Relaxed structures: Pm-3m BaMoO3(110) on Pnma SrHfO3(001)

2 cells of BaMoO3(110) on 1 of SrHfO3(001), with [1-10] along [100]; the film is strained by +1.4% and +1.1% in the plane and −0.8% along its normal. The learned potential PET-MAD placed the film on the substrate, for up to three pairs of terminations. DFT then relaxed up to 6 Å on each side of the interface, with the rest of the substrate held and the rest of the film rigid, and the same atoms of each slab alone.

The interface (10 Ba, 14 Hf, 10 Mo, 72 O and 14 Sr atoms), relaxed in r2SCAN+rVV10:
120
Lattice="5.779 0 0 0 8.1463 0 0 0 48" pbc="T T F"
O 1.903 0.051 7.165
O 1.902 4.026 7.165
O 5.577 6.112 7.696
Sr 3.018 6.114 7.871
Sr 3.037 2.041 8.027
O 5.605 2.039 8.115
Hf 0.235 4.12 8.127
Hf 0.235 8.103 8.126
O 4.115 4.258 9.283
O 4.116 7.964 9.283
O 1.126 4.311 9.854
O 1.126 7.907 9.853
O 2.74 2.038 10.556
Hf 2.921 0.008 10.928
Hf 2.921 4.067 10.928
Sr 0.147 2.038 10.987
Sr 5.608 6.111 10.974
O 2.985 6.111 11.317
O 4.516 0.291 12.217
O 4.516 3.782 12.217
O 1.627 0.291 12.581
O 1.627 3.782 12.581
O 0.079 6.11 13.446
Hf 0 0 13.839
Sr 3.031 2.037 13.809
Hf 0 4.073 13.839
Sr 2.748 6.11 13.869
O 5.7 2.037 14.232
O 4.152 4.364 15.098
O 4.152 7.855 15.098
O 1.263 4.364 15.461
O 1.263 7.855 15.461
O 2.81 2.037 16.327
Hf 2.889 0 16.72
Sr 0.141 2.037 16.75
Hf 2.889 4.073 16.72
Sr 5.638 6.11 16.69
O 2.969 6.11 17.113
O 4.516 0.291 17.978
O 4.516 3.782 17.978
O 1.627 0.291 18.342
O 1.627 3.782 18.342
O 0.079 6.11 19.208
Hf 0 0 19.601
Sr 3.031 2.037 19.571
Hf 0 4.073 19.601
Sr 2.748 6.11 19.63
O 5.7 2.037 19.993
O 4.152 4.364 20.859
O 4.152 7.855 20.859
O 1.262 4.373 21.223
O 1.262 7.847 21.224
O 2.854 2.037 22.082
Sr 0.129 2.037 22.523
Hf 2.887 4.076 22.48
Sr 5.637 6.11 22.465
Hf 2.888 8.144 22.48
O 2.939 6.11 22.91
O 4.539 0.203 23.728
O 4.536 3.87 23.73
O 1.627 0.329 24.076
O 1.624 3.744 24.073
O 0.112 6.11 25.106
Hf 0.022 0.024 25.33
Hf 0.022 4.051 25.331
Sr 2.954 2.039 25.48
Sr 2.833 6.112 25.471
O 5.665 2.037 25.601
O 4.24 4.211 26.722
O 4.239 8.01 26.721
O 1.454 4.148 26.86
O 1.453 8.073 26.862
O 2.902 2.038 28.183
Ba 5.765 6.111 28.228
Ba 0.014 2.038 28.251
Mo 2.889 4.094 28.271
O 2.871 6.111 28.301
Mo 2.889 8.127 28.271
O 4.33 0.011 29.639
O 4.33 4.064 29.639
O 1.44 0.022 29.681
O 1.44 4.053 29.68
Mo 5.744 0.003 31.062
Ba 2.857 2.038 31.076
O 5.747 2.037 31.081
Mo 5.744 4.072 31.062
Ba 2.852 6.111 31.09
O 5.75 6.111 31.056
O 1.417 4.076 32.495
O 4.298 4.077 32.487
O 1.417 8.145 32.495
O 4.298 8.144 32.486
Mo 2.873 0.001 33.906
O 2.871 2.037 33.904
Ba 5.762 2.037 33.906
Mo 2.873 4.074 33.906
O 2.871 6.11 33.904
Ba 5.762 6.11 33.906
O 1.431 0.006 35.321
O 1.431 4.079 35.321
O 4.316 4.07 35.319
O 4.316 8.143 35.319
Mo 5.763 0 36.737
Ba 2.908 2.034 36.712
Mo 5.763 4.073 36.737
Ba 2.908 6.107 36.712
O 5.756 2.035 36.763
O 5.756 6.109 36.763
O 1.497 4.066 38.048
O 1.497 8.139 38.048
O 4.366 0 38.223
O 4.366 4.073 38.223
O 2.861 2.032 39.516
O 2.861 6.105 39.516
Mo 2.697 0.007 39.556
Ba 5.712 2.036 39.609
Mo 2.697 4.08 39.556
Ba 5.712 6.109 39.609
O 1.487 4.066 40.85
O 1.487 8.14 40.85

The slab of Pnma SrHfO3(001) alone (14 Hf, 42 O and 14 Sr atoms), relaxed in r2SCAN+rVV10:
70
Lattice="5.779 0 0 0 8.1463 0 0 0 33.6" pbc="T T F"
O 1.903 0.051 7.245
O 1.902 4.026 7.245
O 5.577 6.112 7.775
Sr 3.018 6.114 7.951
Sr 3.037 2.041 8.107
O 5.605 2.039 8.194
Hf 0.235 4.12 8.206
Hf 0.235 8.103 8.206
O 4.115 4.258 9.362
O 4.116 7.964 9.362
O 1.126 4.311 9.934
O 1.126 7.907 9.933
O 2.74 2.038 10.635
Hf 2.921 0.008 11.008
Hf 2.921 4.067 11.008
Sr 0.147 2.038 11.066
Sr 5.608 6.111 11.053
O 2.985 6.111 11.397
O 4.516 0.291 12.296
O 4.516 3.782 12.296
O 1.627 0.291 12.66
O 1.627 3.782 12.66
O 0.079 6.11 13.526
Hf 0 0 13.918
Sr 3.031 2.037 13.889
Hf 0 4.073 13.918
Sr 2.748 6.11 13.948
O 5.7 2.037 14.311
O 4.152 4.364 15.177
O 4.152 7.855 15.177
O 1.263 4.364 15.541
O 1.263 7.855 15.541
O 2.81 2.037 16.406
Hf 2.889 0 16.799
Sr 0.141 2.037 16.829
Hf 2.889 4.073 16.799
Sr 5.638 6.11 16.769
O 2.969 6.11 17.192
O 4.516 0.291 18.058
O 4.516 3.782 18.058
O 1.627 0.291 18.421
O 1.627 3.782 18.421
O 0.079 6.11 19.287
Sr 3.031 2.037 19.65
Hf 0 0 19.68
Hf 0 4.073 19.68
Sr 2.748 6.11 19.71
O 5.7 2.037 20.073
O 4.152 4.364 20.938
O 4.152 7.855 20.938
O 1.276 4.373 21.308
O 1.276 7.845 21.307
O 2.796 2.036 22.205
Sr 0.189 2.037 22.544
Sr 5.64 6.11 22.529
Hf 2.868 4.081 22.588
Hf 2.868 8.138 22.588
O 3.054 6.109 22.975
O 4.66 0.246 23.667
O 4.66 3.826 23.668
O 1.67 0.178 24.242
O 1.67 3.893 24.241
Hf 5.559 0.046 25.385
Hf 5.559 4.026 25.385
O 0.168 6.109 25.388
Sr 2.749 6.109 25.494
Sr 2.766 2.036 25.667
O 0.214 2.036 25.822
O 3.898 4.12 26.354
O 3.898 8.098 26.355

The strained slab of Pm-3m BaMoO3(110) alone (10 Ba, 10 Mo and 30 O atoms), relaxed in r2SCAN+rVV10:
50
Lattice="5.779 0 0 0 8.1463 0 0 0 26.88" pbc="T T F"
O 1.439 0.004 6.547
O 1.439 4.077 6.547
Ba 5.739 2.042 7.677
Ba 5.739 6.115 7.677
Mo 2.74 0.005 7.783
O 2.875 2.041 7.788
Mo 2.74 4.079 7.783
O 2.875 6.114 7.788
O 4.362 0.005 9.112
O 4.361 4.078 9.112
O 1.528 0.004 9.338
O 1.528 4.077 9.338
Mo 5.73 0.005 10.578
Ba 2.869 2.041 10.615
O 5.747 2.041 10.567
Mo 5.73 4.078 10.578
Ba 2.869 6.114 10.615
O 5.747 6.114 10.567
O 4.302 0.005 11.993
O 4.302 4.078 11.993
O 1.418 0.005 12.059
O 1.418 4.078 12.059
Mo 2.897 0.005 13.434
Ba 0.007 2.042 13.434
O 2.894 2.042 13.433
Mo 2.897 4.078 13.434
Ba 0.007 6.115 13.434
O 2.894 6.115 13.433
O 1.455 0.01 14.849
O 4.34 0.001 14.848
O 1.455 4.083 14.849
O 4.34 4.074 14.848
Ba 2.932 2.038 16.24
Ba 2.932 6.112 16.24
Mo 0.007 0.004 16.265
O 0.001 2.04 16.291
Mo 0.007 4.077 16.265
O 0.001 6.113 16.291
O 1.521 4.071 17.576
O 1.521 8.144 17.576
O 4.39 0.004 17.751
O 4.39 4.077 17.751
O 2.885 2.036 19.044
O 2.885 6.109 19.044
Mo 2.721 0.011 19.084
Ba 5.736 2.04 19.138
Mo 2.721 4.084 19.084
Ba 5.736 6.114 19.138
O 1.511 4.071 20.379
O 1.511 8.144 20.379

The interface (10 Ba, 14 Hf, 10 Mo, 72 O and 14 Sr atoms), relaxed in r2SCAN+rVV10:
120
Lattice="5.779 0 0 0 8.1463 0 0 0 48" pbc="T T F"
O 3.834 0.053 7.088
O 1.865 3.99 7.2
O 0.08 6.12 7.787
Sr 2.809 6.144 8.017
Sr 2.91 2.06 8.117
Hf 5.471 8.093 8.122
Hf 0.217 4.112 8.204
O 5.69 2.034 8.281
O 4.085 4.314 9.307
O 1.469 7.964 9.509
O 4.405 7.778 9.704
O 1.128 4.251 9.93
O 2.846 2.035 10.65
Hf 2.866 0.001 11.023
Sr 0.105 2.029 11.018
Hf 2.93 4.072 11.01
Sr 5.72 6.144 11.033
O 2.874 6.103 11.414
O 4.516 0.291 12.292
O 4.516 3.782 12.292
O 1.627 0.291 12.655
O 1.627 3.782 12.655
O 0.079 6.11 13.521
Hf 0 0 13.914
Sr 3.031 2.037 13.884
Hf 0 4.073 13.914
Sr 2.748 6.11 13.944
O 5.7 2.037 14.307
O 4.152 4.364 15.172
O 4.152 7.855 15.172
O 1.263 4.364 15.536
O 1.263 7.855 15.536
O 2.81 2.037 16.402
Hf 2.889 0 16.795
Sr 0.141 2.037 16.825
Hf 2.889 4.073 16.795
Sr 5.638 6.11 16.765
O 2.969 6.11 17.188
O 4.516 0.291 18.053
O 4.516 3.782 18.053
O 1.627 0.291 18.417
O 1.627 3.782 18.417
O 0.079 6.11 19.283
Sr 3.031 2.037 19.646
Hf 0 0 19.675
Hf 0 4.073 19.675
Sr 2.748 6.11 19.705
O 5.7 2.037 20.068
O 4.152 4.364 20.934
O 4.152 7.855 20.934
O 1.263 4.37 21.299
O 1.263 7.85 21.299
O 2.864 2.037 22.159
Sr 5.64 6.11 22.541
Sr 0.127 2.036 22.598
Hf 2.888 4.076 22.555
Hf 2.888 8.144 22.555
O 2.932 6.11 22.984
O 4.542 0.194 23.803
O 4.54 3.879 23.805
O 1.626 3.737 24.148
O 1.628 0.335 24.15
O 0.125 6.11 25.184
Hf 0.026 0.023 25.405
Hf 0.026 4.05 25.405
Sr 2.838 6.111 25.545
Sr 2.957 2.038 25.558
O 5.658 2.036 25.674
O 4.245 4.213 26.798
O 4.245 8.006 26.797
O 1.459 4.141 26.936
O 1.458 8.078 26.936
Ba 0.02 2.036 28.326
O 2.91 2.036 28.26
Mo 2.895 4.093 28.347
Ba 5.771 6.11 28.303
Mo 2.895 8.126 28.347
O 2.874 6.109 28.375
O 4.337 0.008 29.714
O 4.336 4.064 29.715
O 1.447 0.021 29.756
O 1.446 4.051 29.756
Mo 5.751 0.002 31.137
Mo 5.751 4.07 31.137
O 5.758 6.109 31.131
Ba 2.864 2.036 31.151
O 5.754 2.036 31.156
Ba 2.86 6.109 31.165
O 1.425 4.075 32.57
O 4.306 4.075 32.562
O 1.424 8.144 32.57
O 4.306 8.143 32.562
Mo 2.88 0 33.981
O 2.878 2.036 33.98
Ba 5.769 2.036 33.981
Mo 2.88 4.073 33.981
O 2.878 6.109 33.98
Ba 5.769 6.109 33.981
O 1.438 0.004 35.396
O 1.438 4.077 35.396
O 4.323 4.069 35.395
O 4.323 8.142 35.395
Ba 2.915 2.033 36.787
O 5.763 2.034 36.839
Mo 5.769 4.071 36.812
Ba 2.915 6.106 36.787
O 5.763 6.107 36.839
Mo 5.769 8.145 36.812
O 1.504 4.065 38.123
O 1.504 8.138 38.123
O 4.373 4.072 38.298
O 4.373 8.145 38.298
Mo 2.704 0.006 39.631
O 2.868 2.03 39.591
Mo 2.704 4.079 39.631
O 2.868 6.104 39.591
Ba 5.718 2.035 39.685
Ba 5.718 6.108 39.685
O 1.494 4.065 40.926
O 1.494 8.138 40.926

The slab of Pnma SrHfO3(001) alone (14 Hf, 42 O and 14 Sr atoms), relaxed in r2SCAN+rVV10:
70
Lattice="5.779 0 0 0 8.1463 0 0 0 33.6" pbc="T T F"
O 3.834 0.053 7.17
O 1.865 3.99 7.281
O 0.08 6.12 7.869
Sr 2.809 6.144 8.098
Sr 2.91 2.06 8.199
Hf 5.471 8.093 8.203
Hf 0.217 4.112 8.285
O 5.69 2.034 8.362
O 4.085 4.314 9.388
O 1.469 7.964 9.591
O 4.405 7.778 9.785
O 1.128 4.251 10.011
O 2.846 2.035 10.732
Hf 2.866 0.001 11.104
Sr 0.105 2.029 11.099
Hf 2.93 4.072 11.091
Sr 5.72 6.144 11.114
O 2.874 6.103 11.495
O 4.516 0.291 12.373
O 4.516 3.782 12.373
O 1.627 0.291 12.737
O 1.627 3.782 12.737
O 0.079 6.11 13.602
Hf 0 0 13.995
Sr 3.031 2.037 13.965
Hf 0 4.073 13.995
Sr 2.748 6.11 14.025
O 5.7 2.037 14.388
O 4.152 4.364 15.254
O 4.152 7.855 15.254
O 1.263 4.364 15.617
O 1.263 7.855 15.617
O 2.81 2.037 16.483
Sr 5.638 6.11 16.846
Hf 2.889 0 16.876
Sr 0.141 2.037 16.906
Hf 2.889 4.073 16.876
O 2.969 6.11 17.269
O 4.516 0.291 18.134
O 4.516 3.782 18.134
O 1.627 0.291 18.498
O 1.627 3.782 18.498
O 0.079 6.11 19.364
Sr 3.031 2.037 19.727
Hf 0 0 19.757
Hf 0 4.073 19.757
Sr 2.748 6.11 19.786
O 5.7 2.037 20.149
O 4.152 4.364 21.015
O 4.152 7.855 21.015
O 1.276 4.372 21.385
O 1.276 7.847 21.385
O 2.797 2.036 22.282
Sr 0.191 2.037 22.619
Sr 5.638 6.109 22.602
Hf 2.869 4.08 22.665
Hf 2.869 8.139 22.665
O 3.054 6.109 23.051
O 4.663 0.245 23.742
O 4.662 3.828 23.742
O 1.673 0.18 24.32
O 1.672 3.893 24.32
Hf 5.56 0.046 25.46
Hf 5.56 4.027 25.461
O 0.169 6.109 25.465
Sr 2.749 6.109 25.57
Sr 2.766 2.036 25.751
O 0.215 2.036 25.896
O 3.9 4.121 26.432
O 3.9 8.098 26.432
